Relaxed structures from a DFT study of these cases:
- the reaction Zn(OiPr)* + iPrOH(g) → Zn(OiPr)2* + H* (on O) at a top Zn atom (originally bonded to 3 O) on bare wurtzite ZnO(10-10)
- the reaction Zn(OiPr)2* + 2 H* (on O) → Zn vacancy holding 2 H + Zn(OiPr)2(g) at a top Zn atom (originally bonded to 3 O) on bare wurtzite ZnO(10-10)
- the reaction Zn* + 2 iPrOH(g) → Zn vacancy holding 2 H + Zn(OiPr)2(g) at a top Zn atom (originally bonded to 3 O) on bare wurtzite ZnO(10-10)
- the etch reaction ZnO(s) + 2 iPrOH(g) → Zn(OiPr)2(g) + H2O(g) of bulk ZnO (P63mc)
- a top Zn atom (originally bonded to 3 O) carrying 1 OiPr (the surface has 1 H on its O atoms) on bare wurtzite ZnO(10-10)
- a top Zn atom (originally bonded to 3 O) carrying 2 OiPr (the surface has 2 H on its O atoms) on bare wurtzite ZnO(10-10)

They can include metastable forms and reference structures, such as a clean host or a free molecule. Learned potentials proposed many of the starting structures, and made any amorphous part.

A slab (C6H16O66Zn64), relaxed in r2SCAN+rVV10 with the first 64 atoms held:
152
Lattice="12.232 0 0 -5.4269 10.9622 0 0 0 30" pbc="T T F"
O 2.527 0.332 6
O 8.643 0.332 6
O 4.228 3.072 6
O 10.344 3.072 6
O -0.187 5.813 6
O 5.929 5.813 6
O 1.514 8.554 6
O 7.63 8.554 6
Zn 0.992 1.289 6.344
Zn 7.108 1.289 6.344
Zn 2.693 4.03 6.344
Zn 8.809 4.03 6.344
Zn -1.722 6.77 6.344
Zn 4.394 6.77 6.344
Zn -0.02 9.511 6.344
Zn 6.096 9.511 6.344
Zn 3.892 1.382 6.815
Zn 10.008 1.382 6.815
Zn -0.522 4.123 6.815
Zn 5.593 4.123 6.815
Zn 1.179 6.863 6.815
Zn 7.295 6.863 6.815
Zn -3.236 9.604 6.815
Zn 2.88 9.604 6.815
O 5.562 0.35 6.964
O 11.678 0.35 6.964
O 1.147 3.091 6.964
O 7.263 3.091 6.964
O 2.848 5.832 6.964
O 8.964 5.832 6.964
O -1.566 8.572 6.964
O 4.55 8.572 6.964
O 3.349 1.715 8.765
O 9.465 1.715 8.765
O -1.066 4.455 8.765
O 5.05 4.455 8.765
O 0.635 7.196 8.765
O 6.751 7.196 8.765
O -3.779 9.936 8.765
O 2.336 9.936 8.765
Zn 6.102 0.01 8.878
Zn 12.218 0.01 8.878
Zn 1.687 2.75 8.878
Zn 7.803 2.75 8.878
Zn 3.389 5.491 8.878
Zn 9.505 5.491 8.878
Zn -1.026 8.231 8.878
Zn 5.09 8.231 8.878
Zn 3.021 0.02 9.675
Zn 9.136 0.02 9.675
Zn 4.722 2.76 9.675
Zn 10.838 2.76 9.675
Zn 0.307 5.501 9.675
Zn 6.423 5.501 9.675
Zn 2.008 8.242 9.675
Zn 8.124 8.242 9.675
O 0.285 1.722 9.758
O 6.401 1.722 9.758
O 1.986 4.463 9.758
O 8.102 4.463 9.758
O -2.428 7.203 9.758
O 3.688 7.203 9.758
O -0.727 9.944 9.758
O 5.389 9.944 9.758
O 7.588 8.582 11.507
O 2.511 0.339 11.56
O 8.578 0.378 11.55
Zn 0.834 1.364 11.642
Zn 6.887 1.408 11.645
O 4.226 3.057 11.627
O 10.31 3.1 11.564
Zn 2.546 4.1 11.638
Zn 8.626 4.121 11.613
O -0.204 5.811 11.569
O 5.9 5.826 11.561
Zn -1.871 6.862 11.602
Zn 4.232 6.879 11.636
O 1.47 8.57 11.559
Zn -0.199 9.639 11.638
Zn 5.93 9.621 11.643
Zn 10.002 1.373 12.422
Zn -0.489 4.089 12.429
Zn 1.205 6.852 12.431
Zn 2.853 9.629 12.436
O 11.657 0.364 12.548
Zn 5.579 4.17 12.532
O 8.961 5.829 12.51
Zn 7.288 6.91 12.452
O -1.56 8.54 12.518
O 4.514 8.594 12.521
Zn -3.255 9.576 12.47
O 5.56 0.347 12.588
Zn 3.855 1.334 12.565
O 1.166 3.065 12.572
O 7.251 3.116 12.561
O 2.864 5.808 12.552
O 9.43 1.749 14.343
Zn 9.49 5.535 14.329
O 0.615 7.188 14.35
O 6.822 7.272 14.27
O -3.81 9.825 14.268
Zn 7.714 2.682 14.423
O -1.092 4.479 14.363
Zn 5.132 8.245 14.432
Zn -1.013 8.338 14.391
O 2.303 9.971 14.351
O 3.353 1.572 14.504
Zn 1.73 2.672 14.524
O 5.154 4.493 14.493
Zn 3.425 5.483 14.49
Zn -5.377 10.926 14.493
Zn 6.024 0.035 14.562
Zn -1.206 2.632 14.902
Zn 0.534 5.358 14.901
Zn 2.183 8.153 14.927
Zn 3.881 10.881 14.937
Zn 4.82 2.667 15.041
O 0.3 1.688 15.311
O 2.057 4.406 15.288
O 8.113 4.468 15.292
O -2.426 7.202 15.303
O 3.732 7.202 15.27
O 5.41 9.937 15.289
O 6.402 1.736 15.385
Zn 6.408 5.717 15.365
O -0.707 9.903 15.371
Zn -2.451 10.711 15.402
Zn 7.963 8.313 15.617
H 8.317 4.416 16.233
H -2.168 7.085 16.225
O 7.174 6.766 16.819
O -3.502 9.739 16.799
H 4.791 7.948 17.41
H 5 5.478 17.711
H -1.273 8.574 17.705
H 6.144 9.02 17.786
H 3.955 0.124 17.906
C 6.552 6.916 18.09
H -2.678 7.543 18.142
C 5.62 8.116 18.104
C -3.072 9.668 18.143
H 2.375 0.853 18.297
H 6.486 4.772 18.4
C 5.813 5.633 18.433
C -2.145 8.475 18.361
C 3.042 0.014 18.505
H 7.349 7.073 18.834
H -3.957 9.545 18.786
H 5.214 8.282 19.106
H 5.363 5.675 19.427
H -1.797 8.419 19.395
H 3.327 0.047 19.56

A slab (C6H16O66Zn64), relaxed in r2SCAN+rVV10 with the first 64 atoms held:
152
Lattice="12.232 0 0 -5.4269 10.9622 0 0 0 30" pbc="T T F"
O 2.527 0.332 6
O 8.643 0.332 6
O 4.228 3.072 6
O 10.344 3.072 6
O -0.187 5.813 6
O 5.929 5.813 6
O 1.514 8.554 6
O 7.63 8.554 6
Zn 0.992 1.289 6.344
Zn 7.108 1.289 6.344
Zn 2.693 4.03 6.344
Zn 8.809 4.03 6.344
Zn -1.722 6.77 6.344
Zn 4.394 6.77 6.344
Zn -0.02 9.511 6.344
Zn 6.096 9.511 6.344
Zn 3.892 1.382 6.815
Zn 10.008 1.382 6.815
Zn -0.522 4.123 6.815
Zn 5.593 4.123 6.815
Zn 1.179 6.863 6.815
Zn 7.295 6.863 6.815
Zn -3.236 9.604 6.815
Zn 2.88 9.604 6.815
O 5.562 0.35 6.964
O 11.678 0.35 6.964
O 1.147 3.091 6.964
O 7.263 3.091 6.964
O 2.848 5.832 6.964
O 8.964 5.832 6.964
O -1.566 8.572 6.964
O 4.55 8.572 6.964
O 3.349 1.715 8.765
O 9.465 1.715 8.765
O -1.066 4.455 8.765
O 5.05 4.455 8.765
O 0.635 7.196 8.765
O 6.751 7.196 8.765
O -3.779 9.936 8.765
O 2.336 9.936 8.765
Zn 6.102 0.01 8.878
Zn 12.218 0.01 8.878
Zn 1.687 2.75 8.878
Zn 7.803 2.75 8.878
Zn 3.389 5.491 8.878
Zn 9.505 5.491 8.878
Zn -1.026 8.231 8.878
Zn 5.09 8.231 8.878
Zn 3.021 0.02 9.675
Zn 9.136 0.02 9.675
Zn 4.722 2.76 9.675
Zn 10.838 2.76 9.675
Zn 0.307 5.501 9.675
Zn 6.423 5.501 9.675
Zn 2.008 8.242 9.675
Zn 8.124 8.242 9.675
O 0.285 1.722 9.758
O 6.401 1.722 9.758
O 1.986 4.463 9.758
O 8.102 4.463 9.758
O -2.428 7.203 9.758
O 3.688 7.203 9.758
O -0.727 9.944 9.758
O 5.389 9.944 9.758
O 8.57 0.364 11.55
O 7.582 8.573 11.505
O 2.499 0.348 11.56
Zn 0.816 1.378 11.637
Zn 6.897 1.422 11.645
O 4.238 3.08 11.626
O 10.306 3.099 11.559
Zn 2.558 4.122 11.639
Zn 8.608 4.121 11.639
O -0.195 5.824 11.568
O 5.91 5.818 11.558
Zn -1.875 6.855 11.601
Zn 4.251 6.868 11.641
O 1.472 8.567 11.565
Zn -0.193 9.621 11.616
Zn 5.919 9.602 11.643
Zn 9.97 1.389 12.438
Zn -0.507 4.101 12.431
Zn 1.217 6.845 12.431
Zn -3.283 9.584 12.448
Zn 2.883 9.61 12.422
O 11.636 0.364 12.522
Zn 3.842 1.372 12.528
O 8.993 5.829 12.515
Zn 7.311 6.884 12.464
O -1.572 8.563 12.52
O 4.524 8.576 12.548
O 5.528 0.338 12.56
O 1.167 3.08 12.553
O 7.258 3.083 12.587
Zn 5.618 4.175 12.569
O 2.871 5.82 12.574
O -1.073 4.488 14.348
O 6.843 7.263 14.262
Zn -1.093 8.216 14.346
O -3.816 9.849 14.261
O 2.302 9.956 14.346
Zn 6.126 0.113 14.42
O 9.42 1.723 14.355
Zn 9.404 5.437 14.393
O 0.595 7.214 14.366
Zn 6.801 10.94 14.436
O 3.362 1.614 14.487
Zn 1.706 2.723 14.493
O 5.179 4.52 14.507
Zn 3.475 5.486 14.522
Zn 5.164 8.187 14.479
Zn 7.742 2.8 14.561
Zn -1.246 2.656 14.929
Zn 0.534 5.365 14.898
Zn 2.202 8.132 14.898
Zn 3.894 10.866 14.943
Zn 4.853 2.719 15.039
O 0.296 1.694 15.271
O 2.065 4.429 15.29
O -2.457 7.206 15.32
O 3.724 7.208 15.31
O -0.724 9.928 15.293
O 5.422 9.917 15.298
O 6.383 1.708 15.383
O 8.139 4.457 15.359
Zn 6.652 5.663 15.421
Zn -2.6 10.91 15.351
Zn 7.948 8.383 15.615
H -2.26 7.035 16.248
H -0.576 9.776 16.234
O 7.098 7.026 16.808
O -3.273 9.794 16.785
H 4.624 7.839 17.542
H 1.33 1.195 17.601
H 5.213 5.44 17.799
H 5.813 9.102 17.848
H 3.078 1.079 17.918
C 6.553 7.085 18.113
C -3.414 10.184 18.141
C 2.086 0.736 18.244
C 5.452 8.131 18.195
H 6.827 4.957 18.378
C 6.036 5.703 18.478
H -4.402 9.857 18.494
H -1.353 9.829 18.674
H 7.36 7.355 18.815
H -2.411 8.415 18.866
C -2.35 9.499 18.986
H 5.084 8.235 19.22
H 1.939 1.086 19.268
H 5.644 5.667 19.497
H -2.464 9.733 20.046

A slab (C6H16O66Zn64), relaxed in r2SCAN+rVV10 with the first 64 atoms held:
152
Lattice="12.232 0 0 -5.4269 10.9622 0 0 0 30" pbc="T T F"
O 2.527 0.332 6
O 8.643 0.332 6
O 4.228 3.072 6
O 10.344 3.072 6
O -0.187 5.813 6
O 5.929 5.813 6
O 1.514 8.554 6
O 7.63 8.554 6
Zn 0.992 1.289 6.344
Zn 7.108 1.289 6.344
Zn 2.693 4.03 6.344
Zn 8.809 4.03 6.344
Zn -1.722 6.77 6.344
Zn 4.394 6.77 6.344
Zn -0.02 9.511 6.344
Zn 6.096 9.511 6.344
Zn 3.892 1.382 6.815
Zn 10.008 1.382 6.815
Zn -0.522 4.123 6.815
Zn 5.593 4.123 6.815
Zn 1.179 6.863 6.815
Zn 7.295 6.863 6.815
Zn -3.236 9.604 6.815
Zn 2.88 9.604 6.815
O 5.562 0.35 6.964
O 11.678 0.35 6.964
O 1.147 3.091 6.964
O 7.263 3.091 6.964
O 2.848 5.832 6.964
O 8.964 5.832 6.964
O -1.566 8.572 6.964
O 4.55 8.572 6.964
O 3.349 1.715 8.765
O 9.465 1.715 8.765
O -1.066 4.455 8.765
O 5.05 4.455 8.765
O 0.635 7.196 8.765
O 6.751 7.196 8.765
O -3.779 9.936 8.765
O 2.336 9.936 8.765
Zn 6.102 0.01 8.878
Zn 12.218 0.01 8.878
Zn 1.687 2.75 8.878
Zn 7.803 2.75 8.878
Zn 3.389 5.491 8.878
Zn 9.505 5.491 8.878
Zn -1.026 8.231 8.878
Zn 5.09 8.231 8.878
Zn 3.021 0.02 9.675
Zn 9.136 0.02 9.675
Zn 4.722 2.76 9.675
Zn 10.838 2.76 9.675
Zn 0.307 5.501 9.675
Zn 6.423 5.501 9.675
Zn 2.008 8.242 9.675
Zn 8.124 8.242 9.675
O 0.285 1.722 9.758
O 6.401 1.722 9.758
O 1.986 4.463 9.758
O 8.102 4.463 9.758
O -2.428 7.203 9.758
O 3.688 7.203 9.758
O -0.727 9.944 9.758
O 5.389 9.944 9.758
O 7.579 8.579 11.501
O 2.494 0.345 11.559
O 8.578 0.368 11.556
Zn 0.823 1.377 11.638
O 4.223 3.072 11.623
O 10.313 3.108 11.557
Zn 8.616 4.133 11.631
O -0.189 5.811 11.562
O 5.9 5.832 11.56
Zn -1.862 6.85 11.602
Zn 4.234 6.871 11.637
O 1.466 8.559 11.557
Zn -0.203 9.629 11.63
Zn 5.929 9.608 11.633
Zn 6.885 1.419 11.654
Zn 2.546 4.114 11.652
Zn 9.979 1.402 12.415
Zn -0.496 4.101 12.436
Zn 1.207 6.844 12.437
Zn 7.318 6.888 12.446
Zn -3.247 9.564 12.438
Zn 2.843 9.617 12.417
O 8.988 5.837 12.51
O -1.563 8.538 12.509
O 5.54 0.342 12.558
O 11.631 0.356 12.558
Zn 3.845 1.353 12.551
O 1.162 3.065 12.586
O 7.253 3.104 12.554
Zn 5.595 4.174 12.552
O 2.873 5.819 12.588
O 4.515 8.603 12.555
O 6.826 7.291 14.246
O -3.826 9.82 14.237
O 9.443 1.767 14.34
O -1.081 4.511 14.343
O 0.581 7.19 14.344
O 2.279 9.932 14.343
Zn 0.127 0.048 14.4
Zn 9.413 5.475 14.39
Zn 5.108 8.089 14.395
Zn -1.053 8.325 14.389
Zn 5.98 0.028 14.516
O 3.349 1.598 14.495
Zn 1.722 2.694 14.548
Zn 7.728 2.842 14.508
O 5.159 4.509 14.499
Zn 3.455 5.48 14.551
Zn 9.141 0.018 14.897
Zn -1.24 2.707 14.94
Zn 0.531 5.366 14.909
Zn 2.129 8.126 14.944
Zn 4.863 2.674 15.014
O 0.257 1.704 15.323
O 6.431 1.701 15.31
O 2.049 4.422 15.318
O 8.132 4.485 15.334
O -2.449 7.219 15.33
O 3.693 7.232 15.329
O -0.743 9.906 15.348
O 5.34 9.973 15.31
Zn 6.613 5.654 15.383
Zn -2.463 10.75 15.38
Zn 7.999 8.323 15.605
H -2.166 7.041 16.235
H 5.553 9.843 16.243
O -3.64 9.909 16.743
O 6.91 7.055 16.762
H 3.042 1.056 17.821
H 1.279 1.214 17.889
H 8.122 4.943 17.864
H 5.589 5.042 17.928
H -1.318 9.725 18.022
C 6.926 6.715 18.137
C -3.422 10.156 18.12
H 4.77 6.595 18.158
C 2.134 0.696 18.325
H 9.063 6.387 18.257
C 8.135 5.852 18.473
C 5.627 5.996 18.47
H -2.315 8.339 18.494
C -2.187 9.417 18.612
H 6.976 7.646 18.722
H -4.302 9.8 18.679
H 2.22 0.958 19.382
H 8.148 5.577 19.531
H 5.545 5.774 19.536
H -1.991 9.619 19.668

A slab (C6H16O66Zn64), relaxed in r2SCAN+rVV10 with the first 64 atoms held:
152
Lattice="12.232 0 0 -5.4269 10.9622 0 0 0 30" pbc="T T F"
O 2.527 0.332 6
O 8.643 0.332 6
O 4.228 3.072 6
O 10.344 3.072 6
O -0.187 5.813 6
O 5.929 5.813 6
O 1.514 8.554 6
O 7.63 8.554 6
Zn 0.992 1.289 6.344
Zn 7.108 1.289 6.344
Zn 2.693 4.03 6.344
Zn 8.809 4.03 6.344
Zn -1.722 6.77 6.344
Zn 4.394 6.77 6.344
Zn -0.02 9.511 6.344
Zn 6.096 9.511 6.344
Zn 3.892 1.382 6.815
Zn 10.008 1.382 6.815
Zn -0.522 4.123 6.815
Zn 5.593 4.123 6.815
Zn 1.179 6.863 6.815
Zn 7.295 6.863 6.815
Zn -3.236 9.604 6.815
Zn 2.88 9.604 6.815
O 5.562 0.35 6.964
O 11.678 0.35 6.964
O 1.147 3.091 6.964
O 7.263 3.091 6.964
O 2.848 5.832 6.964
O 8.964 5.832 6.964
O -1.566 8.572 6.964
O 4.55 8.572 6.964
O 3.349 1.715 8.765
O 9.465 1.715 8.765
O -1.066 4.455 8.765
O 5.05 4.455 8.765
O 0.635 7.196 8.765
O 6.751 7.196 8.765
O -3.779 9.936 8.765
O 2.336 9.936 8.765
Zn 6.102 0.01 8.878
Zn 12.218 0.01 8.878
Zn 1.687 2.75 8.878
Zn 7.803 2.75 8.878
Zn 3.389 5.491 8.878
Zn 9.505 5.491 8.878
Zn -1.026 8.231 8.878
Zn 5.09 8.231 8.878
Zn 3.021 0.02 9.675
Zn 9.136 0.02 9.675
Zn 4.722 2.76 9.675
Zn 10.838 2.76 9.675
Zn 0.307 5.501 9.675
Zn 6.423 5.501 9.675
Zn 2.008 8.242 9.675
Zn 8.124 8.242 9.675
O 0.285 1.722 9.758
O 6.401 1.722 9.758
O 1.986 4.463 9.758
O 8.102 4.463 9.758
O -2.428 7.203 9.758
O 3.688 7.203 9.758
O -0.727 9.944 9.758
O 5.389 9.944 9.758
O 8.57 0.363 11.55
O 7.582 8.572 11.505
O 2.499 0.349 11.559
Zn 0.815 1.377 11.638
Zn 6.897 1.423 11.645
O 4.238 3.08 11.626
O 10.305 3.099 11.559
Zn 2.557 4.122 11.639
Zn 8.608 4.121 11.639
O -0.195 5.824 11.568
O 5.91 5.818 11.558
Zn -1.875 6.854 11.602
Zn 4.25 6.868 11.641
O 1.472 8.567 11.565
Zn -0.193 9.621 11.616
Zn 5.919 9.602 11.643
Zn 9.969 1.389 12.439
Zn -0.508 4.101 12.431
Zn 1.216 6.846 12.431
Zn -3.282 9.584 12.446
Zn 2.883 9.61 12.422
O 11.635 0.363 12.523
Zn 3.842 1.372 12.528
O 8.992 5.829 12.515
Zn 7.31 6.884 12.465
O -1.572 8.563 12.518
O 4.524 8.576 12.548
O 5.528 0.338 12.56
O 1.166 3.08 12.553
O 7.257 3.083 12.587
Zn 5.618 4.175 12.57
O 2.87 5.819 12.573
O -1.073 4.486 14.348
O 6.842 7.263 14.263
Zn -1.094 8.218 14.344
O -3.815 9.849 14.258
O 2.301 9.956 14.346
Zn 6.124 0.113 14.42
O 9.419 1.722 14.355
Zn 9.404 5.437 14.394
O 0.593 7.215 14.365
Zn 6.801 10.938 14.437
O 3.361 1.616 14.486
Zn 1.705 2.724 14.493
O 5.179 4.521 14.508
Zn 3.473 5.485 14.522
Zn 5.163 8.187 14.482
Zn 7.742 2.799 14.563
Zn -1.246 2.655 14.929
Zn 0.531 5.366 14.899
Zn 2.2 8.132 14.897
Zn 3.894 10.866 14.944
Zn 4.852 2.72 15.039
O 0.296 1.692 15.272
O 2.062 4.429 15.289
O -2.457 7.206 15.32
O 3.721 7.208 15.308
O -0.726 9.929 15.294
O 5.423 9.916 15.301
Zn -2.603 10.912 15.35
O 6.382 1.708 15.384
O 8.139 4.456 15.359
Zn 6.652 5.663 15.423
Zn 7.946 8.384 15.615
H -2.264 7.037 16.249
H -0.576 9.776 16.235
O 7.104 7.025 16.808
O -3.285 9.8 16.782
H 1.362 1.219 17.594
H 4.612 7.736 17.57
H 5.745 9.056 17.847
H 3.103 1.058 17.933
H 5.322 5.361 17.874
C 6.583 7.081 18.123
C -3.438 10.19 18.137
C 2.099 0.739 18.244
C 5.434 8.074 18.209
H 6.972 4.976 18.417
C 6.146 5.682 18.526
H -4.44 9.888 18.472
H -1.395 9.791 18.704
H 7.389 7.405 18.801
H -2.482 8.395 18.864
C -2.403 9.477 18.994
H 5.074 8.172 19.237
H 1.948 1.091 19.268
H 5.784 5.648 19.556
H -2.532 9.704 20.055

A slab (C6H16O66Zn64), relaxed in r2SCAN+rVV10 with the first 64 atoms held:
152
Lattice="12.232 0 0 -5.4269 10.9622 0 0 0 30" pbc="T T F"
O 2.527 0.332 6
O 8.643 0.332 6
O 4.228 3.072 6
O 10.344 3.072 6
O -0.187 5.813 6
O 5.929 5.813 6
O 1.514 8.554 6
O 7.63 8.554 6
Zn 0.992 1.289 6.344
Zn 7.108 1.289 6.344
Zn 2.693 4.03 6.344
Zn 8.809 4.03 6.344
Zn -1.722 6.77 6.344
Zn 4.394 6.77 6.344
Zn -0.02 9.511 6.344
Zn 6.096 9.511 6.344
Zn 3.892 1.382 6.815
Zn 10.008 1.382 6.815
Zn -0.522 4.123 6.815
Zn 5.593 4.123 6.815
Zn 1.179 6.863 6.815
Zn 7.295 6.863 6.815
Zn -3.236 9.604 6.815
Zn 2.88 9.604 6.815
O 5.562 0.35 6.964
O 11.678 0.35 6.964
O 1.147 3.091 6.964
O 7.263 3.091 6.964
O 2.848 5.832 6.964
O 8.964 5.832 6.964
O -1.566 8.572 6.964
O 4.55 8.572 6.964
O 3.349 1.715 8.765
O 9.465 1.715 8.765
O -1.066 4.455 8.765
O 5.05 4.455 8.765
O 0.635 7.196 8.765
O 6.751 7.196 8.765
O -3.779 9.936 8.765
O 2.336 9.936 8.765
Zn 6.102 0.01 8.878
Zn 12.218 0.01 8.878
Zn 1.687 2.75 8.878
Zn 7.803 2.75 8.878
Zn 3.389 5.491 8.878
Zn 9.505 5.491 8.878
Zn -1.026 8.231 8.878
Zn 5.09 8.231 8.878
Zn 3.021 0.02 9.675
Zn 9.136 0.02 9.675
Zn 4.722 2.76 9.675
Zn 10.838 2.76 9.675
Zn 0.307 5.501 9.675
Zn 6.423 5.501 9.675
Zn 2.008 8.242 9.675
Zn 8.124 8.242 9.675
O 0.285 1.722 9.758
O 6.401 1.722 9.758
O 1.986 4.463 9.758
O 8.102 4.463 9.758
O -2.428 7.203 9.758
O 3.688 7.203 9.758
O -0.727 9.944 9.758
O 5.389 9.944 9.758
O 5.874 5.815 11.528
O 7.596 8.595 11.528
O 2.504 0.308 11.596
O 8.615 0.383 11.56
Zn 0.831 1.38 11.634
Zn 6.924 1.401 11.642
O 4.227 3.104 11.592
O 10.319 3.086 11.551
Zn 2.533 4.131 11.639
Zn 8.649 4.109 11.62
O -0.208 5.809 11.564
Zn -1.857 6.87 11.611
Zn 4.219 6.874 11.636
O 1.446 8.575 11.557
Zn 5.907 9.609 11.639
Zn -0.233 9.621 11.652
Zn 7.312 6.848 12.345
Zn 1.188 6.849 12.433
Zn 2.844 9.634 12.419
O 11.695 0.332 12.545
Zn 3.884 1.389 12.456
Zn 10.043 1.395 12.486
O 1.162 3.078 12.536
Zn -0.522 4.083 12.485
Zn 5.599 4.173 12.528
O 8.99 5.828 12.521
O 4.496 8.588 12.517
Zn -3.305 9.577 12.538
O 5.553 0.348 12.569
O 7.255 3.11 12.552
O 2.855 5.825 12.565
O -1.609 8.551 12.591
O 6.761 7.172 14.134
O -1.088 4.48 14.34
O 0.612 7.21 14.341
O 3.33 1.722 14.379
O 9.471 1.725 14.351
Zn 7.782 2.693 14.427
Zn -2.725 5.518 14.368
Zn 5.108 8.195 14.416
O 2.323 9.952 14.35
Zn 6.086 0.033 14.523
Zn 12.197 0.057 14.497
Zn 1.621 2.754 14.494
O 5.139 4.515 14.466
Zn 3.408 5.484 14.505
Zn -1.03 8.277 14.461
O -3.814 9.846 14.483
Zn 2.196 8.134 14.917
Zn 3.911 10.879 14.924
Zn 4.861 2.699 14.991
Zn 0.476 5.38 14.968
Zn -2.291 10.883 14.987
O 0.239 1.745 15.296
O 6.406 1.735 15.337
O 2.031 4.442 15.306
O 8.102 4.479 15.29
O 3.728 7.193 15.311
O -0.726 9.938 15.337
O 5.43 9.885 15.271
Zn -1.351 2.745 15.426
Zn 6.466 5.646 15.355
Zn 7.893 8.182 15.356
O -2.451 7.208 15.479
H 8.65 4.148 16.097
O 6.975 7.013 16.674
O 9.852 3.543 16.835
H -0.813 5.391 16.803
H -0.06 7.053 16.841
C -2.226 7.019 16.916
C -0.868 6.41 17.205
H -3 6.324 17.252
H -1.622 9.059 17.282
H -3.371 8.784 17.473
H 9.667 2.97 17.582
H 4.763 5.918 17.639
C -2.377 8.35 17.631
H 4.868 8.42 17.565
C 6.508 7.111 18.012
H 6.361 9.269 17.95
H 6.203 4.974 18.127
C 5.745 8.407 18.215
C 5.639 5.897 18.298
H -0.734 6.299 18.283
H 7.38 7.091 18.687
H -2.266 8.21 18.708
H 5.285 5.886 19.332
H 5.428 8.513 19.256

A slab (C6H16O66Zn64), relaxed in r2SCAN+rVV10 with the first 64 atoms held:
152
Lattice="12.232 0 0 -5.4269 10.9622 0 0 0 30" pbc="T T F"
O 2.527 0.332 6
O 8.643 0.332 6
O 4.228 3.072 6
O 10.344 3.072 6
O -0.187 5.813 6
O 5.929 5.813 6
O 1.514 8.554 6
O 7.63 8.554 6
Zn 0.992 1.289 6.344
Zn 7.108 1.289 6.344
Zn 2.693 4.03 6.344
Zn 8.809 4.03 6.344
Zn -1.722 6.77 6.344
Zn 4.394 6.77 6.344
Zn -0.02 9.511 6.344
Zn 6.096 9.511 6.344
Zn 3.892 1.382 6.815
Zn 10.008 1.382 6.815
Zn -0.522 4.123 6.815
Zn 5.593 4.123 6.815
Zn 1.179 6.863 6.815
Zn 7.295 6.863 6.815
Zn -3.236 9.604 6.815
Zn 2.88 9.604 6.815
O 5.562 0.35 6.964
O 11.678 0.35 6.964
O 1.147 3.091 6.964
O 7.263 3.091 6.964
O 2.848 5.832 6.964
O 8.964 5.832 6.964
O -1.566 8.572 6.964
O 4.55 8.572 6.964
O 3.349 1.715 8.765
O 9.465 1.715 8.765
O -1.066 4.455 8.765
O 5.05 4.455 8.765
O 0.635 7.196 8.765
O 6.751 7.196 8.765
O -3.779 9.936 8.765
O 2.336 9.936 8.765
Zn 6.102 0.01 8.878
Zn 12.218 0.01 8.878
Zn 1.687 2.75 8.878
Zn 7.803 2.75 8.878
Zn 3.389 5.491 8.878
Zn 9.505 5.491 8.878
Zn -1.026 8.231 8.878
Zn 5.09 8.231 8.878
Zn 3.021 0.02 9.675
Zn 9.136 0.02 9.675
Zn 4.722 2.76 9.675
Zn 10.838 2.76 9.675
Zn 0.307 5.501 9.675
Zn 6.423 5.501 9.675
Zn 2.008 8.242 9.675
Zn 8.124 8.242 9.675
O 0.285 1.722 9.758
O 6.401 1.722 9.758
O 1.986 4.463 9.758
O 8.102 4.463 9.758
O -2.428 7.203 9.758
O 3.688 7.203 9.758
O -0.727 9.944 9.758
O 5.389 9.944 9.758
O 8.566 0.334 11.522
O 2.531 0.37 11.534
O 10.292 3.148 11.523
O 7.584 8.549 11.533
Zn 0.86 1.387 11.607
O 4.167 3.051 11.59
Zn 2.503 4.118 11.639
Zn 8.606 4.157 11.65
O -0.207 5.782 11.592
O 5.914 5.863 11.591
Zn -1.878 6.827 11.611
Zn 4.209 6.886 11.649
O 1.53 8.587 11.596
Zn -0.149 9.626 11.633
Zn 5.911 9.588 11.623
Zn 6.914 1.398 11.651
Zn 9.991 1.39 12.339
Zn -3.189 9.573 12.337
O 11.661 0.375 12.432
Zn 5.542 4.144 12.438
Zn 1.187 6.863 12.435
Zn 3.888 1.334 12.543
O 7.207 3.124 12.523
Zn -0.568 4.077 12.521
Zn 7.283 6.92 12.543
O -1.533 8.523 12.511
O 5.572 0.334 12.6
O 1.122 3.07 12.582
O 2.843 5.809 12.56
O 8.962 5.862 12.602
O 4.545 8.57 12.572
Zn 2.902 9.669 12.561
O 9.418 1.731 14.121
O -3.779 9.982 14.1
Zn 6.744 10.903 14.273
Zn 7.776 2.727 14.43
Zn 1.724 2.766 14.445
O 5.041 4.459 14.381
O 0.611 7.202 14.355
Zn -1.029 8.316 14.4
O 3.311 1.635 14.469
O -1.113 4.397 14.457
Zn 3.362 5.495 14.513
Zn 9.461 5.489 14.474
O 6.81 7.264 14.487
Zn 5.045 8.269 14.526
O 2.417 10.027 14.488
Zn 6.096 0.012 14.572
Zn 4.856 2.639 14.99
Zn 0.457 5.384 14.97
Zn 6.583 5.424 14.979
Zn 2.162 8.203 14.96
Zn 9.342 0.15 15.332
O 0.212 1.72 15.267
Zn 10.631 2.695 15.306
O 1.992 4.422 15.34
O 8.12 4.429 15.322
O 3.677 7.192 15.316
Zn -4.194 8.524 15.331
O -0.724 9.918 15.339
O 5.442 9.966 15.269
Zn -2.411 10.8 15.299
O 6.422 1.735 15.354
O -2.459 7.25 15.454
H 0.386 1.413 16.167
O -3.666 9.936 16.623
O 9.854 1.584 16.737
H -0.081 6.76 16.76
H -1.141 5.306 16.92
C -2.197 7.199 16.888
H 9.09 1.994 17.155
C -0.985 6.349 17.222
H -1.987 8.231 17.187
H 8.561 5.67 17.272
H 7.934 7.325 17.441
C 8.805 6.68 17.613
H 11.866 0.07 17.894
H 1.909 1.331 17.857
C -3.809 10.155 18.014
H 3.406 0.402 18.095
H 6.444 9.288 18.072
H -0.809 6.348 18.299
C 2.352 0.474 18.38
C 6.951 10.202 18.39
H -3.333 9.327 18.566
H -3.255 6.664 18.691
H 2.3 0.677 19.451
H 6.827 10.311 19.47
